Relaxed structures from a DFT study of Ge on Cu's site at the 1/2⟨110⟩ edge dislocation in Cu (Fm-3m)

They can include metastable forms and reference structures, such as a clean host or a free molecule. Learned potentials proposed many of the starting structures, and made any amorphous part.

The defect in the dipole's cell (Cu743Ge), relaxed in PBEsol with the first 506 atoms held:
744
Lattice="39.2928 0 0 0.0652 24.6673 2.1821 0 0 8.7284" pbc="T T T"
Cu 5.089 1.185 0.643
Cu 7.713 1.241 0.63
Cu 12.999 1.242 0.629
Cu 15.63 1.194 0.639
Cu 10.354 1.254 0.627
Cu 18.799 7.198 0.646
Cu 36.534 0.855 0.705
Cu 39.145 0.963 0.687
Cu 2.47 1.083 0.664
Cu 4.413 7.314 0.707
Cu 16.393 7.328 0.745
Cu 6.801 7.376 0.841
Cu 14.007 7.36 0.882
Cu 9.194 7.347 0.952
Cu 11.606 7.337 0.968
Cu 11.69 3.262 1.247
Cu 1.09 3.043 1.344
Cu 19.637 3.057 1.338
Cu 3.714 3.163 1.313
Cu 6.355 3.248 1.277
Cu 14.358 3.248 1.267
Cu 17.007 3.177 1.303
Cu 9.016 3.266 1.251
Cu 25.071 9.005 1.345
Cu 27.552 8.967 1.328
Cu 30.038 8.955 1.322
Cu 32.524 8.962 1.328
Cu 35.009 8.998 1.342
Cu 32.599 2.797 1.386
Cu 35.184 2.846 1.381
Cu 37.776 2.931 1.367
Cu 22.6 9.085 1.366
Cu 37.483 9.075 1.36
Cu 0.648 9.191 1.385
Cu 20.147 9.207 1.397
Cu 3.089 9.328 1.43
Cu 17.708 9.346 1.448
Cu 37.361 15.303 1.44
Cu 5.526 9.432 1.498
Cu 15.269 9.433 1.52
Cu 0.508 15.44 1.487
Cu 2.964 15.559 1.514
Cu 5.437 15.64 1.531
Cu 15.375 15.643 1.532
Cu 7.921 15.679 1.546
Cu 12.893 15.679 1.548
Cu 10.399 9.442 1.607
Cu 12.832 9.444 1.587
Cu 7.966 9.455 1.571
Cu 10.407 15.689 1.554
Cu 10.356 5.27 1.825
Cu 13.034 5.269 1.841
Cu 4.961 5.233 1.935
Cu 15.742 5.24 1.909
Cu 7.671 5.276 1.856
Cu 21.044 5.02 2.031
Cu 38.989 5.01 2.039
Cu 2.3 5.124 2.001
Cu 18.425 5.138 1.986
Cu 28.745 4.833 2.072
Cu 31.298 4.831 2.073
Cu 23.625 4.925 2.056
Cu 26.189 4.862 2.068
Cu 33.853 4.858 2.071
Cu 36.414 4.918 2.061
Cu 33.744 11.046 2.075
Cu 36.209 11.102 2.103
Cu 38.665 11.208 2.132
Cu 1.818 11.341 2.164
Cu 18.982 11.357 2.171
Cu 4.266 11.46 2.203
Cu 6.72 11.522 2.248
Cu 16.533 11.468 2.212
Cu 36.041 17.319 2.158
Cu 38.456 17.451 2.243
Cu 35.344 23.451 2.234
Cu 37.963 23.549 2.213
Cu 1.288 23.669 2.191
Cu 3.9 23.779 2.171
Cu 16.947 23.789 2.17
Cu 6.506 23.856 2.16
Cu 9.114 23.892 2.158
Cu 11.727 23.894 2.159
Cu 14.338 23.862 2.16
Cu 9.175 11.532 2.286
Cu 11.625 11.528 2.291
Cu 14.078 11.518 2.26
Cu 1.626 17.575 2.27
Cu 4.123 17.67 2.273
Cu 6.636 17.729 2.274
Cu 14.188 17.732 2.275
Cu 9.154 17.755 2.276
Cu 11.671 17.755 2.277
Cu 3.779 1.138 2.835
Cu 6.399 1.22 2.817
Cu 14.316 1.224 2.814
Cu 16.941 1.15 2.831
Cu 9.031 1.251 2.81
Cu 11.678 1.251 2.809
Cu 24.998 6.94 2.784
Cu 27.512 6.899 2.781
Cu 30.03 6.886 2.78
Cu 32.547 6.896 2.782
Cu 35.064 6.934 2.784
Cu 22.495 7.017 2.787
Cu 37.572 7.008 2.784
Cu 0.765 7.115 2.794
Cu 20.02 7.13 2.805
Cu 3.209 7.248 2.841
Cu 34.956 13.138 2.828
Cu 35.231 0.814 2.894
Cu 37.838 0.906 2.879
Cu 1.16 1.023 2.858
Cu 17.591 7.269 2.869
Cu 37.408 13.226 2.871
Cu 0.561 13.357 2.907
Cu 3.01 13.484 2.937
Cu 17.794 13.494 2.938
Cu 5.608 7.36 2.953
Cu 15.2 7.36 2.996
Cu 5.47 13.57 2.965
Cu 7.936 13.607 2.993
Cu 10.403 13.612 3.007
Cu 12.869 13.604 2.997
Cu 15.334 13.572 2.97
Cu 0.148 19.567 3.039
Cu 2.738 19.674 3.008
Cu 5.306 19.753 2.991
Cu 7.864 19.8 2.985
Cu 10.417 19.815 2.985
Cu 12.971 19.803 2.987
Cu 15.529 19.76 2.993
Cu 12.81 7.347 3.118
Cu 7.995 7.365 3.088
Cu 36.807 19.45 3.092
Cu 10.399 7.336 3.155
Cu 7.683 3.263 3.444
Cu 10.353 3.264 3.428
Cu 13.026 3.259 3.437
Cu 39.077 2.984 3.539
Cu 2.4 3.104 3.512
Cu 18.324 3.12 3.504
Cu 5.032 3.214 3.477
Cu 15.685 3.222 3.467
Cu 23.833 9.04 3.537
Cu 26.311 8.982 3.518
Cu 28.795 8.958 3.506
Cu 31.281 8.956 3.506
Cu 33.767 8.975 3.517
Cu 36.248 9.031 3.533
Cu 33.891 2.817 3.567
Cu 36.479 2.884 3.558
Cu 21.371 9.142 3.562
Cu 38.715 9.129 3.553
Cu 1.87 9.259 3.587
Cu 18.926 9.278 3.602
Cu 4.307 9.389 3.643
Cu 36.143 15.245 3.589
Cu 38.58 15.371 3.648
Cu 14.05 9.445 3.74
Cu 16.489 9.4 3.664
Cu 6.747 9.452 3.719
Cu 1.733 15.503 3.684
Cu 4.199 15.605 3.705
Cu 16.613 15.611 3.704
Cu 6.678 15.664 3.721
Cu 9.164 15.687 3.733
Cu 11.65 15.686 3.735
Cu 14.135 15.665 3.723
Cu 38.032 21.527 3.731
Cu 1.356 21.648 3.703
Cu 3.956 21.751 3.683
Cu 6.545 21.821 3.673
Cu 14.296 21.827 3.674
Cu 9.128 21.856 3.671
Cu 11.711 21.858 3.672
Cu 9.183 9.448 3.778
Cu 11.615 9.441 3.786
Cu 9.018 5.274 4.016
Cu 11.693 5.269 4.009
Cu 17.093 5.196 4.133
Cu 6.315 5.265 4.074
Cu 14.385 5.262 4.051
Cu 24.909 4.889 4.246
Cu 35.132 4.884 4.25
Cu 22.338 4.968 4.228
Cu 37.699 4.961 4.234
Cu 0.993 5.065 4.204
Cu 19.741 5.077 4.194
Cu 3.622 5.183 4.154
Cu 32.511 11.035 4.245
Cu 27.468 4.844 4.253
Cu 30.021 4.828 4.255
Cu 32.575 4.841 4.255
Cu 34.978 11.068 4.271
Cu 37.438 11.149 4.3
Cu 0.595 11.273 4.329
Cu 5.203 23.822 4.347
Cu 15.642 23.831 4.346
Cu 7.809 23.879 4.34
Cu 10.42 23.897 4.341
Cu 13.033 23.882 4.341
Cu 3.041 11.406 4.365
Cu 17.758 11.419 4.373
Cu 5.492 11.499 4.407
Cu 15.305 11.501 4.418
Cu 37.243 17.382 4.391
Cu 0.389 17.517 4.444
Cu 36.653 23.495 4.406
Cu 39.272 23.609 4.384
Cu 2.595 23.727 4.363
Cu 7.948 11.531 4.452
Cu 10.4 11.53 4.475
Cu 12.851 11.526 4.461
Cu 2.872 17.626 4.455
Cu 5.379 17.704 4.455
Cu 7.895 17.745 4.457
Cu 12.93 17.747 4.459
Cu 15.445 17.709 4.456
Cu 10.413 17.758 4.459
Cu 2.47 1.083 5.029
Cu 5.089 1.185 5.007
Cu 7.713 1.241 4.994
Cu 12.999 1.242 4.993
Cu 15.63 1.194 5.003
Cu 10.354 1.254 4.991
Cu 26.254 6.915 4.964
Cu 28.771 6.889 4.962
Cu 31.288 6.888 4.963
Cu 33.806 6.911 4.966
Cu 23.744 6.974 4.967
Cu 36.32 6.966 4.966
Cu 21.253 7.069 4.975
Cu 38.819 7.058 4.969
Cu 1.993 7.179 4.992
Cu 18.799 7.198 5.011
Cu 36.183 13.174 5.033
Cu 36.534 0.855 5.07
Cu 39.145 0.963 5.051
Cu 4.413 7.314 5.071
Cu 16.393 7.328 5.109
Cu 38.631 13.289 5.072
Cu 1.784 13.423 5.105
Cu 4.239 13.533 5.133
Cu 16.565 13.54 5.136
Cu 6.801 7.376 5.206
Cu 14.007 7.36 5.246
Cu 6.703 13.594 5.162
Cu 9.17 13.612 5.185
Cu 11.636 13.61 5.187
Cu 14.101 13.593 5.167
Cu 38.132 19.508 5.243
Cu 1.447 19.623 5.204
Cu 4.023 19.717 5.18
Cu 6.586 19.781 5.169
Cu 9.141 19.811 5.166
Cu 11.694 19.812 5.167
Cu 14.249 19.785 5.171
Cu 9.194 7.347 5.316
Cu 11.606 7.337 5.332
Cu 6.355 3.248 5.641
Cu 14.358 3.248 5.632
Cu 9.016 3.266 5.615
Cu 11.69 3.262 5.612
Cu 35.184 2.846 5.746
Cu 37.776 2.931 5.731
Cu 1.09 3.043 5.708
Cu 19.637 3.057 5.702
Cu 3.714 3.163 5.677
Cu 17.007 3.177 5.668
Cu 25.071 9.005 5.709
Cu 27.552 8.967 5.693
Cu 30.038 8.955 5.686
Cu 32.524 8.962 5.692
Cu 35.009 8.998 5.707
Cu 22.6 9.085 5.73
Cu 37.483 9.075 5.724
Cu 32.599 2.797 5.75
Cu 0.648 9.191 5.75
Cu 20.147 9.207 5.761
Cu 3.089 9.328 5.794
Cu 17.708 9.346 5.812
Cu 37.361 15.303 5.804
Cu 5.526 9.432 5.862
Cu 15.269 9.433 5.884
Cu 7.966 9.455 5.936
Cu 0.508 15.44 5.851
Cu 2.964 15.559 5.878
Cu 5.437 15.64 5.896
Cu 15.375 15.643 5.896
Cu 7.921 15.679 5.91
Cu 10.407 15.689 5.918
Cu 12.893 15.679 5.912
Cu 36.717 21.469 5.93
Cu 39.343 21.589 5.898
Cu 2.658 21.703 5.874
Cu 5.251 21.791 5.859
Cu 7.837 21.843 5.854
Cu 13.003 21.847 5.855
Cu 15.589 21.798 5.86
Cu 10.42 21.861 5.854
Cu 10.399 9.442 5.971
Cu 12.832 9.444 5.951
Cu 7.671 5.276 6.22
Cu 10.356 5.27 6.189
Cu 13.034 5.268 6.205
Cu 18.425 5.138 6.35
Cu 4.961 5.233 6.299
Cu 15.742 5.24 6.273
Cu 28.745 4.833 6.436
Cu 31.298 4.831 6.437
Cu 23.625 4.925 6.421
Cu 26.189 4.862 6.432
Cu 33.853 4.858 6.435
Cu 36.414 4.918 6.425
Cu 21.044 5.02 6.395
Cu 38.989 5.01 6.403
Cu 2.3 5.124 6.365
Cu 33.744 11.046 6.439
Cu 36.209 11.102 6.468
Cu 38.665 11.208 6.496
Cu 1.818 11.341 6.528
Cu 18.982 11.357 6.535
Cu 36.041 17.319 6.522
Cu 3.9 23.779 6.536
Cu 16.947 23.789 6.534
Cu 6.506 23.856 6.524
Cu 9.114 23.892 6.523
Cu 11.727 23.894 6.523
Cu 14.338 23.862 6.525
Cu 4.266 11.46 6.567
Cu 6.72 11.522 6.612
Cu 9.175 11.532 6.65
Cu 14.078 11.518 6.624
Cu 16.533 11.468 6.577
Cu 38.456 17.451 6.607
Cu 1.626 17.575 6.634
Cu 4.123 17.67 6.637
Cu 6.636 17.729 6.638
Cu 14.188 17.732 6.639
Cu 9.154 17.755 6.641
Cu 11.671 17.755 6.642
Cu 35.344 23.451 6.598
Cu 37.963 23.549 6.577
Cu 1.288 23.669 6.555
Cu 11.625 11.528 6.655
Cu 24.998 6.94 7.148
Cu 27.512 6.899 7.145
Cu 30.03 6.886 7.144
Cu 32.547 6.896 7.146
Cu 35.064 6.934 7.148
Cu 37.572 7.008 7.148
Cu 37.838 0.906 7.243
Cu 1.16 1.023 7.222
Cu 3.779 1.138 7.199
Cu 6.399 1.22 7.181
Cu 14.316 1.224 7.178
Cu 16.941 1.15 7.195
Cu 9.031 1.251 7.173
Cu 11.678 1.251 7.173
Cu 22.495 7.017 7.151
Cu 0.765 7.115 7.157
Cu 20.02 7.13 7.168
Cu 3.209 7.248 7.204
Cu 17.591 7.269 7.233
Cu 34.956 13.138 7.192
Cu 37.408 13.226 7.235
Cu 35.231 0.814 7.258
Cu 5.608 7.36 7.316
Cu 0.561 13.357 7.271
Cu 3.01 13.484 7.302
Cu 17.794 13.494 7.303
Cu 5.47 13.57 7.33
Cu 15.334 13.572 7.334
Cu 7.864 19.8 7.349
Cu 10.417 19.815 7.349
Cu 15.2 7.36 7.36
Cu 7.936 13.607 7.357
Cu 10.403 13.612 7.371
Cu 12.869 13.604 7.362
Cu 0.148 19.567 7.403
Cu 2.738 19.674 7.372
Cu 5.306 19.753 7.355
Cu 12.971 19.803 7.351
Cu 15.529 19.76 7.357
Cu 10.399 7.336 7.519
Cu 12.809 7.347 7.482
Cu 7.995 7.365 7.452
Cu 36.807 19.45 7.456
Cu 5.032 3.214 7.841
Cu 15.685 3.222 7.83
Cu 7.683 3.263 7.808
Cu 10.353 3.264 7.792
Cu 13.026 3.259 7.801
Cu 33.891 2.817 7.931
Cu 36.479 2.884 7.921
Cu 39.077 2.984 7.902
Cu 2.4 3.104 7.875
Cu 18.324 3.12 7.868
Cu 23.833 9.04 7.901
Cu 26.311 8.982 7.882
Cu 28.795 8.958 7.869
Cu 31.281 8.956 7.869
Cu 33.767 8.975 7.881
Cu 36.248 9.031 7.896
Cu 21.371 9.142 7.926
Cu 38.715 9.129 7.917
Cu 1.87 9.259 7.951
Cu 18.926 9.278 7.965
Cu 4.307 9.389 8.007
Cu 16.489 9.4 8.028
Cu 36.143 15.245 7.954
Cu 38.58 15.371 8.013
Cu 1.733 15.503 8.049
Cu 3.956 21.751 8.048
Cu 6.545 21.821 8.037
Cu 14.296 21.827 8.038
Cu 9.128 21.856 8.036
Cu 11.711 21.858 8.036
Cu 9.183 9.448 8.142
Cu 14.05 9.445 8.104
Cu 6.747 9.452 8.083
Cu 4.199 15.605 8.07
Cu 16.613 15.611 8.069
Cu 6.678 15.664 8.086
Cu 9.164 15.687 8.098
Cu 11.65 15.686 8.099
Cu 14.135 15.665 8.088
Cu 38.032 21.527 8.095
Cu 1.356 21.648 8.067
Cu 11.615 9.441 8.15
Cu 6.315 5.265 8.438
Cu 9.018 5.274 8.38
Cu 11.693 5.269 8.373
Cu 14.385 5.262 8.414
Cu 3.622 5.183 8.518
Cu 17.093 5.196 8.497
Cu 27.468 4.844 8.616
Cu 30.021 4.828 8.618
Cu 32.575 4.841 8.619
Cu 24.909 4.889 8.609
Cu 35.132 4.884 8.613
Cu 22.338 4.968 8.592
Cu 37.699 4.961 8.597
Cu 0.993 5.065 8.568
Cu 19.741 5.077 8.558
Cu 32.511 11.035 8.608
Cu 34.978 11.068 8.635
Cu 37.438 11.149 8.663
Cu 0.595 11.273 8.693
Cu 3.041 11.406 8.729
Cu 17.758 11.419 8.737
Cu 39.272 23.609 8.749
Cu 2.595 23.727 8.727
Cu 5.203 23.822 8.711
Cu 15.642 23.831 8.711
Cu 7.809 23.879 8.705
Cu 10.42 23.897 8.706
Cu 13.033 23.882 8.706
Cu 5.492 11.499 8.771
Cu 7.948 11.531 8.816
Cu 10.4 11.53 8.839
Cu 12.851 11.526 8.825
Cu 15.305 11.501 8.782
Cu 37.243 17.382 8.756
Cu 0.389 17.517 8.809
Cu 2.872 17.626 8.82
Cu 5.379 17.704 8.82
Cu 7.895 17.745 8.822
Cu 12.93 17.747 8.823
Cu 15.445 17.709 8.821
Cu 10.413 17.758 8.824
Cu 36.653 23.495 8.771
Cu 26.254 6.915 9.328
Cu 28.771 6.889 9.326
Cu 31.288 6.888 9.327
Cu 33.806 6.911 9.329
Cu 23.744 6.974 9.331
Cu 36.32 6.966 9.33
Cu 21.253 7.069 9.338
Cu 38.819 7.058 9.332
Cu 1.993 7.179 9.356
Cu 36.183 13.174 9.398
Cu 38.631 13.289 9.437
Cu 1.784 13.423 9.47
Cu 4.239 13.533 9.498
Cu 16.565 13.54 9.501
Cu 6.703 13.594 9.527
Cu 9.17 13.612 9.549
Cu 14.101 13.593 9.532
Cu 4.023 19.717 9.545
Cu 6.586 19.781 9.534
Cu 9.141 19.811 9.531
Cu 11.694 19.812 9.532
Cu 14.249 19.785 9.536
Cu 11.636 13.61 9.552
Cu 38.132 19.508 9.608
Cu 1.447 19.623 9.568
Cu 2.658 21.703 10.239
Cu 5.251 21.791 10.224
Cu 7.837 21.843 10.218
Cu 13.003 21.847 10.22
Cu 15.589 21.798 10.224
Cu 10.42 21.861 10.219
Cu 36.717 21.469 10.295
Cu 39.343 21.589 10.263
Cu 26.096 0.79 0.71
Cu 28.705 0.754 0.713
Cu 31.321 0.752 0.718
Cu 33.929 0.783 0.716
Cu 23.488 0.865 0.701
Cu 20.872 0.976 0.684
Cu 18.251 1.097 0.66
Cu 27.432 2.802 1.383
Cu 30.015 2.783 1.385
Cu 22.25 2.94 1.363
Cu 24.846 2.853 1.378
Cu 25.179 15.211 1.363
Cu 34.923 15.206 1.37
Cu 22.735 15.298 1.43
Cu 20.3 15.449 1.479
Cu 17.846 15.568 1.51
Cu 28.85 17.301 1.91
Cu 31.26 17.296 1.922
Cu 26.439 17.284 1.999
Cu 33.655 17.267 2.024
Cu 28.811 11.034 2.053
Cu 31.277 11.031 2.054
Cu 23.883 11.109 2.106
Cu 26.346 11.053 2.075
Cu 21.428 11.219 2.137
Cu 24.036 17.296 2.132
Cu 21.641 17.458 2.232
Cu 27.434 23.404 2.241
Cu 30.083 23.396 2.249
Cu 32.723 23.402 2.248
Cu 24.802 23.458 2.229
Cu 22.179 23.561 2.21
Cu 19.559 23.683 2.189
Cu 19.187 17.585 2.265
Cu 16.697 17.677 2.272
Cu 25.142 13.143 2.826
Cu 27.597 13.117 2.782
Cu 30.048 13.112 2.764
Cu 32.5 13.11 2.784
Cu 30.014 0.75 2.898
Cu 24.793 0.821 2.888
Cu 27.399 0.766 2.894
Cu 32.627 0.764 2.901
Cu 22.181 0.917 2.876
Cu 19.561 1.037 2.855
Cu 22.69 13.231 2.87
Cu 20.243 13.368 2.905
Cu 20.68 19.579 3.04
Cu 18.095 19.685 3.009
Cu 23.285 19.449 3.087
Ge 26.059 19.399 3.195
Cu 28.793 19.373 3.238
Cu 31.427 19.369 3.227
Cu 34.115 19.374 3.171
Cu 20.946 2.996 3.534
Cu 26.399 15.197 3.506
Cu 28.836 15.198 3.456
Cu 31.268 15.194 3.459
Cu 33.704 15.188 3.515
Cu 26.14 2.822 3.564
Cu 28.724 2.788 3.566
Cu 31.307 2.787 3.568
Cu 23.55 2.892 3.553
Cu 23.959 15.246 3.583
Cu 21.52 15.376 3.64
Cu 19.076 15.514 3.678
Cu 22.098 21.54 3.732
Cu 19.483 21.661 3.702
Cu 16.884 21.761 3.684
Cu 24.723 21.436 3.765
Cu 27.435 21.395 3.805
Cu 30.094 21.389 3.814
Cu 32.754 21.381 3.799
Cu 35.401 21.423 3.767
Cu 27.656 17.277 4.137
Cu 30.059 17.303 4.089
Cu 32.462 17.278 4.146
Cu 27.578 11.04 4.244
Cu 30.043 11.031 4.233
Cu 25.113 11.075 4.273
Cu 22.655 11.159 4.304
Cu 20.205 11.288 4.335
Cu 25.246 17.281 4.252
Cu 34.847 17.277 4.276
Cu 22.849 17.379 4.381
Cu 20.421 17.526 4.437
Cu 26.117 23.424 4.416
Cu 28.76 23.4 4.428
Cu 31.408 23.397 4.433
Cu 34.036 23.421 4.425
Cu 23.489 23.506 4.403
Cu 20.867 23.622 4.383
Cu 18.252 23.74 4.361
Cu 17.945 17.636 4.452
Cu 20.872 0.976 5.048
Cu 18.25 1.097 5.025
Cu 26.37 13.127 4.984
Cu 28.822 13.116 4.951
Cu 31.274 13.11 4.952
Cu 33.728 13.119 4.987
Cu 23.916 13.181 5.032
Cu 26.096 0.787 5.075
Cu 28.707 0.754 5.077
Cu 31.322 0.753 5.082
Cu 33.93 0.784 5.081
Cu 23.487 0.864 5.065
Cu 21.467 13.298 5.071
Cu 19.02 13.436 5.104
Cu 21.999 19.518 5.248
Cu 19.387 19.635 5.205
Cu 16.81 19.727 5.181
Cu 24.673 19.414 5.339
Cu 35.467 19.403 5.311
Cu 27.433 19.376 5.43
Cu 30.089 19.374 5.423
Cu 32.762 19.365 5.388
Cu 30.051 15.2 5.634
Cu 27.432 2.8 5.748
Cu 30.015 2.783 5.749
Cu 22.251 2.94 5.727
Cu 24.846 2.851 5.742
Cu 25.18 15.216 5.726
Cu 27.618 15.198 5.659
Cu 32.484 15.188 5.664
Cu 34.923 15.206 5.735
Cu 22.74 15.305 5.798
Cu 20.302 15.45 5.843
Cu 17.847 15.568 5.874
Cu 23.416 21.482 5.931
Cu 20.787 21.601 5.897
Cu 18.182 21.715 5.874
Cu 26.077 21.408 5.977
Cu 28.757 21.39 5.995
Cu 31.425 21.381 5.991
Cu 34.079 21.392 5.967
Cu 28.849 17.305 6.28
Cu 31.262 17.295 6.287
Cu 28.811 11.034 6.418
Cu 31.277 11.03 6.418
Cu 26.345 11.055 6.439
Cu 26.444 17.283 6.369
Cu 33.655 17.266 6.389
Cu 23.883 11.111 6.471
Cu 21.428 11.219 6.501
Cu 24.055 17.321 6.503
Cu 21.644 17.458 6.598
Cu 19.188 17.585 6.628
Cu 16.697 17.677 6.637
Cu 27.437 23.408 6.604
Cu 30.085 23.396 6.613
Cu 32.724 23.403 6.613
Cu 24.802 23.46 6.591
Cu 22.177 23.562 6.575
Cu 19.559 23.683 6.554
Cu 27.597 13.118 7.146
Cu 30.048 13.112 7.129
Cu 32.5 13.111 7.148
Cu 22.182 0.916 7.239
Cu 19.562 1.037 7.219
Cu 25.143 13.147 7.19
Cu 22.69 13.231 7.234
Cu 30.013 0.748 7.262
Cu 24.792 0.82 7.254
Cu 27.4 0.764 7.26
Cu 32.626 0.763 7.265
Cu 20.244 13.369 7.27
Cu 20.685 19.578 7.403
Cu 18.095 19.685 7.372
Cu 34.115 19.374 7.535
Cu 23.324 19.459 7.457
Cu 26.047 19.384 7.559
Cu 28.754 19.376 7.605
Cu 31.422 19.368 7.59
Cu 28.836 15.2 7.821
Cu 31.267 15.194 7.824
Cu 26.14 2.822 7.927
Cu 28.724 2.788 7.93
Cu 31.307 2.786 7.932
Cu 23.55 2.892 7.918
Cu 20.946 2.996 7.898
Cu 23.958 15.247 7.946
Cu 26.4 15.197 7.871
Cu 33.703 15.188 7.879
Cu 21.522 15.379 8.005
Cu 19.076 15.513 8.042
Cu 16.884 21.761 8.048
Cu 24.74 21.428 8.123
Cu 35.401 21.423 8.131
Cu 22.098 21.538 8.09
Cu 19.483 21.66 8.067
Cu 27.413 21.388 8.158
Cu 30.09 21.383 8.173
Cu 32.753 21.38 8.165
Cu 30.055 17.305 8.45
Cu 27.642 17.293 8.491
Cu 32.46 17.279 8.511
Cu 27.578 11.041 8.608
Cu 30.043 11.031 8.597
Cu 25.114 11.076 8.637
Cu 25.251 17.278 8.612
Cu 34.847 17.277 8.64
Cu 22.654 11.158 8.668
Cu 20.204 11.286 8.699
Cu 22.857 17.387 8.738
Cu 20.869 23.622 8.747
Cu 18.252 23.74 8.725
Cu 20.421 17.524 8.799
Cu 17.946 17.636 8.816
Cu 26.116 23.424 8.779
Cu 28.757 23.397 8.789
Cu 31.404 23.394 8.797
Cu 34.036 23.42 8.79
Cu 23.491 23.504 8.764
Cu 26.371 13.127 9.349
Cu 28.822 13.117 9.315
Cu 31.274 13.109 9.316
Cu 33.728 13.118 9.351
Cu 23.916 13.18 9.395
Cu 21.465 13.295 9.433
Cu 19.02 13.436 9.469
Cu 16.81 19.727 9.545
Cu 21.991 19.516 9.605
Cu 19.386 19.634 9.567
Cu 24.646 19.402 9.665
Cu 35.468 19.402 9.676
Cu 27.423 19.379 9.755
Cu 30.092 19.373 9.78
Cu 32.763 19.366 9.75
Cu 27.617 15.202 10.023
Cu 30.053 15.198 9.996
Cu 32.485 15.187 10.028
Cu 18.181 21.714 10.238
Cu 26.067 21.407 10.307
Cu 28.762 21.39 10.347
Cu 34.08 21.392 10.331
Cu 23.407 21.48 10.284
Cu 20.788 21.601 10.26
Cu 31.423 21.38 10.355
